Relaxed surfaces of Co2ZnGa4Ge (P2)

Miller indices refer to the conventional cell with roughly a = 6.2 Å, b = 6.3 Å, c = 6.2 Å, beta = 90.3°. A slab's termination, or an adsorbate's site, needn't be the most stable one. Unless it was free, the lattice is the bulk crystal's, which may come from another functional.

A (111) slab (12 Co, 24 Ga, 6 Ge and 6 Zn atoms), relaxed in r2SCAN+rVV10 with the first 16 atoms held:
48
Lattice="8.8295 0 0 4.4154 7.5991 0 0 0 24.0425" pbc="T T F"
Ga 10.136 3.792 10.579
Ga 7.524 3.715 10.688
Co 8.877 1.667 10.829
Ge 4.333 7.04 11.38
Co 5.753 5.063 11.491
Ga 2.208 1.331 11.596
Zn 6.622 1.334 11.598
Co 3.078 5.008 11.569
Ga 4.474 3.03 11.774
Co 4.368 0.726 12.175
Ga 10.174 6.363 12.386
Ga 7.486 6.296 12.483
Ga 8.771 2.081 13.13
Zn 6.622 3.799 13.321
Ga 11.037 3.829 13.343
Ge 4.498 5.583 13.464
Ga 5.873 6.242 7.101
Ga 11.781 6.165 7.24
Co 4.48 4.348 7.346
Ge 4.367 1.977 7.405
Ga 6.696 3.639 7.657
Zn 2.146 3.669 7.664
Ga 8.887 5.563 7.945
Co 3.122 0.001 8.107
Co 5.682 0.05 8.058
Ga 1.367 1.415 8.663
Co 8.771 3.335 8.713
Ga 7.472 1.332 8.758
Ga 4.341 4.604 9.559
Ga 6.596 6.214 9.687
Zn 11.028 6.284 9.763
Ge 4.462 0.398 9.933
Ga 3.005 1.063 14.22
Ga 5.787 1.17 14.161
Co 8.879 6.731 14.458
Co 10.166 2.52 15.01
Co 7.499 2.485 15.079
Ge 8.763 4.495 15.085
Ga 8.894 0.463 15.466
Ga 10.987 6.425 15.523
Co 4.362 5.697 15.674
Zn 6.685 6.46 15.683
Ga 5.819 3.915 15.879
Ga 3.086 3.776 15.952
Ga 4.37 0.352 16.69
Ga 6.686 1.296 16.939
Zn 2.144 1.324 16.977
Ge 8.883 3.006 17.204

A (111) slab (12 Co, 24 Ga, 6 Ge and 6 Zn atoms), relaxed in r2SCAN+rVV10 with the first 16 atoms held:
48
Lattice="8.8295 0 0 4.4154 7.5991 0 0 0 24.078" pbc="T T F"
Ga 8.771 2.081 10.579
Zn 6.622 3.799 10.77
Ga 11.037 3.829 10.791
Ge 4.498 5.583 10.912
Ga 5.721 1.297 11.595
Ga 3.109 1.22 11.705
Co 8.877 6.771 11.846
Ge 8.747 4.545 12.397
Co 10.167 2.568 12.507
Co 7.492 2.513 12.586
Zn 6.622 6.438 12.615
Ga 11.037 6.435 12.613
Ga 8.888 0.534 12.791
Co 4.368 5.83 13.192
Ga 5.759 3.868 13.403
Ga 3.071 3.801 13.499
Ga 4.299 5.043 6.703
Ge 4.409 0.485 6.941
Zn 10.482 6.225 7.336
Ga 7.261 6.171 7.377
Ga 10.215 3.707 8.097
Ga 7.399 3.565 8.185
Co 8.898 1.795 8.362
Ge 4.38 7.118 8.495
Zn 6.555 1.13 8.588
Ga 2.318 1.213 8.616
Co 5.777 5.14 8.948
Ga 4.48 3.08 9.076
Co 3.075 5.103 9.067
Co 4.371 0.783 9.651
Ga 10.25 6.517 9.921
Ga 7.396 6.453 10.023
Ga 8.781 7.016 14.167
Zn 2.253 1.293 14.302
Ga 6.608 1.371 14.374
Ge 8.908 3.028 14.488
Ga 5.785 6.264 15.317
Co 4.469 4.21 15.38
Ga 11.846 6.16 15.456
Co 5.697 0.063 15.996
Co 3.143 0.018 16.057
Ge 4.364 2.006 16.088
Zn 11.082 3.924 16.497
Ga 6.601 4.016 16.458
Ga 8.914 5.594 16.64
Co 8.767 3.171 16.675
Ga 1.435 1.399 16.865
Ga 7.377 1.34 16.983

A (11-1) slab (12 Co, 24 Ga, 6 Ge and 6 Zn atoms), relaxed in r2SCAN+rVV10 with the first 16 atoms held:
48
Lattice="8.7087 0 0 -4.355 7.6339 0 0 0 24.1525" pbc="T T F"
Ge 1.271 3.847 10.612
Ge -1.271 3.751 10.747
Co 0.048 1.756 10.87
Ga 4.287 7.089 11.41
Co 5.71 5.057 11.513
Ga 2.178 1.294 11.609
Zn 6.532 1.263 11.587
Co 2.998 5.002 11.59
Ga 4.413 3.04 11.788
Co 4.307 0.75 12.289
Ga 1.35 6.416 12.463
Ga -1.35 6.349 12.558
Ga -0.058 2.041 13.197
Zn -2.177 3.89 13.449
Ga 2.178 3.887 13.447
Ga 4.421 5.578 13.541
Ge -2.804 6.267 7.055
Ge 2.831 6.21 7.182
Co 4.419 4.57 7.376
Ga 4.313 2.04 7.49
Zn 2.139 3.693 7.681
Ga 6.573 3.656 7.709
Co 5.653 0.004 8.025
Ga 0.053 5.586 7.973
Co -1.306 7.596 8.079
Ga 1.365 1.443 8.698
Ga 7.361 1.355 8.807
Co -0.052 3.376 8.761
Ga 4.282 4.644 9.603
Ga -2.272 6.372 9.741
Zn 2.242 6.429 9.808
Ga 4.4 0.443 9.955
Ge 5.715 1.166 14.201
Ge 2.963 1.078 14.275
Co 0.048 6.822 14.544
Ga -0.072 4.495 15.018
Co -1.345 2.439 15.148
Co 1.338 2.487 15.101
Ga 0.056 0.354 15.416
Ga 2.105 6.355 15.571
Zn -2.103 6.412 15.694
Co 4.299 5.686 15.801
Ga 5.746 3.899 15.981
Ga 3.048 3.757 16.056
Ga 4.321 0.305 16.771
Ga 6.575 1.238 17.096
Zn 2.154 1.238 17.152
Ga 0.033 2.457 17.234

A (010) slab (16 Co, 32 Ga, 8 Ge and 8 Zn atoms), relaxed in r2SCAN+rVV10 with the first 24 atoms held:
64
Lattice="6.2013 0 0 -0.1709 12.3995 0 0 0 26.4756" pbc="T T F"
Ga 3.101 0 11.71
Co 5.215 0.905 11.659
Zn -0.043 3.1 11.672
Co 0.901 5.295 11.659
Ga 3.015 6.2 11.71
Co 5.13 7.105 11.659
Zn -0.128 9.3 11.672
Co 0.815 11.494 11.659
Ge 0.834 0.963 13.216
Ga 4.056 2.198 13.238
Ga 2.06 4.002 13.238
Ge 5.282 5.236 13.216
Ge 0.749 7.163 13.216
Ga 3.971 8.398 13.238
Ga 1.974 10.201 13.238
Ge 5.196 11.436 13.216
Co 2.139 2.101 14.724
Co 3.976 4.099 14.724
Co 2.054 8.301 14.724
Co 3.891 10.298 14.724
Ga 3.101 0 14.889
Zn -0.043 3.1 14.892
Ga 3.015 6.2 14.889
Zn -0.128 9.3 14.892
Ga 2.509 3.534 6.934
Ga 3.521 8.866 6.934
Zn -0.036 3.152 8.326
Ga 3.015 6.2 8.257
Zn 6.066 9.247 8.326
Ga 3.101 0 8.427
Co 3.91 4.092 8.638
Co 2.12 8.308 8.638
Co 2.2 2.135 8.683
Co 3.83 10.265 8.683
Ga 4.171 2.149 9.936
Ga 1.859 10.251 9.936
Ga 2.004 4.083 10.01
Ga 4.027 8.317 10.01
Ga 0.88 0.99 10.102
Ga 5.232 5.212 10.082
Ga 0.798 7.188 10.082
Ga 5.15 11.409 10.102
Ga 1.991 4.096 16.126
Ga 4.039 8.304 16.126
Ga 0.914 1.076 16.428
Ga 3.985 2.229 16.391
Ga 2.045 10.171 16.391
Ga 5.117 11.323 16.428
Ga 5.143 5.172 16.497
Ga 0.887 7.228 16.497
Co 5.213 0.845 17.83
Co 0.817 11.554 17.83
Co 0.898 5.24 17.86
Co 5.133 7.159 17.86
Ga 3.101 0 18.16
Zn 5.601 3.188 18.33
Zn 0.429 9.212 18.33
Ga 3.015 6.2 18.394
Ga 2.076 3.372 18.626
Ga 3.954 9.028 18.626
Ge 0.904 1.125 19.23
Ge 5.127 11.275 19.23
Ge 5.23 5.351 19.61
Ge 0.8 7.048 19.61

A (110) slab (12 Co, 24 Ga, 6 Ge and 6 Zn atoms), relaxed in r2SCAN+rVV10 with the first 16 atoms held:
48
Lattice="6.2004 0 0 0.0855 8.7883 0 0 0 26.7464" pbc="T T F"
Ga 0.043 4.42 11.404
Zn 3.1 0.075 11.453
Ga 4.058 6.199 11.784
Ga 5.211 1.78 11.852
Co 0.919 2.884 12.876
Co 2.157 7.214 12.871
Ga 0.989 0.482 13.156
Ga 2.227 4.807 13.181
Zn 3.1 2.206 13.575
Ga 6.243 6.673 13.647
Ga 4.026 8.369 13.975
Ge 5.249 3.898 14.064
Co 4.129 5.899 14.192
Co 5.282 1.51 14.256
Ge 0.952 2.702 15.264
Ga 2.26 7.008 15.342
Ga 5.797 0.097 7.169
Zn 3.469 4.511 7.162
Ga 4.042 1.908 7.323
Ga 5.277 6.204 7.354
Ga 1.058 4.933 8.515
Ga 2.153 0.483 8.638
Co 2.25 2.901 8.554
Co 0.874 7.376 8.57
Zn 3.163 6.654 8.812
Ga 6.219 2.362 8.912
Ga 4.078 3.964 9.691
Ge 5.175 8.235 9.685
Co 4.13 1.513 9.839
Co 5.352 5.926 9.932
Ge 1.17 6.905 10.804
Ga 2.127 2.483 10.883
Ga 6.03 0.264 16.134
Ga 4.009 2.02 16.107
Zn 3.139 4.665 16.089
Ga 5.271 6.238 16.181
Co 2.137 2.74 17.256
Co 0.939 7.241 17.261
Ga 2.278 0.265 17.479
Ga 0.916 4.698 17.548
Co 4.22 1.35 18.316
Zn 3.028 6.513 18.345
Ga 4.077 3.786 18.45
Co 5.254 5.78 18.44
Ga 0.14 2.259 18.518
Ge 5.194 8.085 18.532
Ge 0.88 6.457 19.642
Ga 2.422 1.802 19.721
